Relaxed crystal structures

NaMoSi2O6 (C2/c), relaxed in r2SCAN:
{"group": "C2/c", "cell": {"a": 9.868, "b": 9.068, "c": 5.361, "beta": 107.46}, "sites": [["Na", "4e", 0, 0.2983, 0.25], ["Mo", "4e", 0, 0.902, 0.25], ["Si", "8f", 0.2943, 0.0876, 0.2474], ["O", "8f", 0.1206, 0.0814, 0.1516], ["O", "8f", 0.3605, 0.248, 0.3142], ["O", "8f", 0.3512, 0.0087, 0.021]]}

NaMoSi2O6 (C2/c), relaxed in HSE06:
{"group": "C2/c", "cell": {"a": 9.986, "b": 8.91, "c": 5.275, "beta": 106.57}, "sites": [["Na", "4e", 0, 0.3047, 0.25], ["Mo", "4e", 0, 0.9123, 0.25], ["Si", "8f", 0.2953, 0.092, 0.2435], ["O", "8f", 0.1247, 0.0885, 0.1519], ["O", "8f", 0.3649, 0.2526, 0.316], ["O", "8f", 0.3504, 0.0112, 0.0124]]}

NaTcSi2O6 (C2/c), relaxed in r2SCAN:
{"group": "C2/c", "cell": {"a": 9.906, "b": 8.744, "c": 5.204, "beta": 105.58}, "sites": [["Na", "4e", 0, 0.3075, 0.25], ["Tc", "4e", 0, 0.9176, 0.25], ["Si", "8f", 0.296, 0.0946, 0.2396], ["O", "8f", 0.1248, 0.0915, 0.1522], ["O", "8f", 0.366, 0.2575, 0.3224], ["O", "8f", 0.3523, 0.0176, 0.0009]]}

NaNbSi2O6 (C2/c), relaxed in r2SCAN:
{"group": "C2/c", "cell": {"a": 10.157, "b": 8.77, "c": 5.088, "beta": 103.26}, "sites": [["Na", "4e", 0, 0.3167, 0.25], ["Nb", "4e", 0, 0.9273, 0.25], ["Si", "8f", 0.2987, 0.0976, 0.24], ["O", "8f", 0.1343, 0.0967, 0.1599], ["O", "8f", 0.3716, 0.2566, 0.3274], ["O", "8f", 0.3532, 0.0236, 0.9887]]}

NaMoSi2O6 (P-1), relaxed in HSE06:
{"group": "P-1", "cell": {"a": 6.678, "b": 6.696, "c": 5.267, "alpha": 101.63, "beta": 102.93, "gamma": 83.33}, "sites": [["Na", "2i", 0.6942, 0.3044, 0.2529], ["Mo", "2i", 0.0873, 0.9146, 0.2386], ["Si", "2i", 0.2049, 0.3899, 0.2433], ["Si", "2i", 0.6142, 0.7991, 0.2565], ["O", "2i", 0.034, 0.2201, 0.158], ["O", "2i", 0.792, 0.9625, 0.3542], ["O", "2i", 0.1175, 0.6207, 0.3116], ["O", "2i", 0.3839, 0.8935, 0.1792], ["O", "2i", 0.3384, 0.3589, 0.0103], ["O", "2i", 0.6354, 0.6604, 0.4861]]}

NaMoSi2O6 (I4/m), relaxed in r2SCAN:
{"group": "I4/m", "cell": {"a": 7.1, "c": 10.6}, "sites": [["Na", "4d", 0, 0.5, 0.25], ["Mo", "4e", 0, 0, 0.1036], ["Si", "8h", 0.3248, 0.2347, 0], ["O", "16i", 0.2512, 0.1248, 0.1253], ["O", "8h", 0.5521, 0.2423, 0]]}

NaMoSi2O6 (I41/acd), relaxed in r2SCAN:
{"group": "I4_1/acd", "origin": 2, "cell": {"a": 10.044, "c": 20.933}, "sites": [["Na", "16e", 0.2468, 0, 0.25], ["Mo", "16d", 0, 0.25, 0.0734], ["Si", "32g", 0.0003, 0.0345, 0.8752], ["O", "32g", 0.0463, 0.0563, 0.1849], ["O", "32g", 0.0472, 0.0559, 0.5645], ["O", "32g", 0.1214, 0.1285, 0.4005]]}
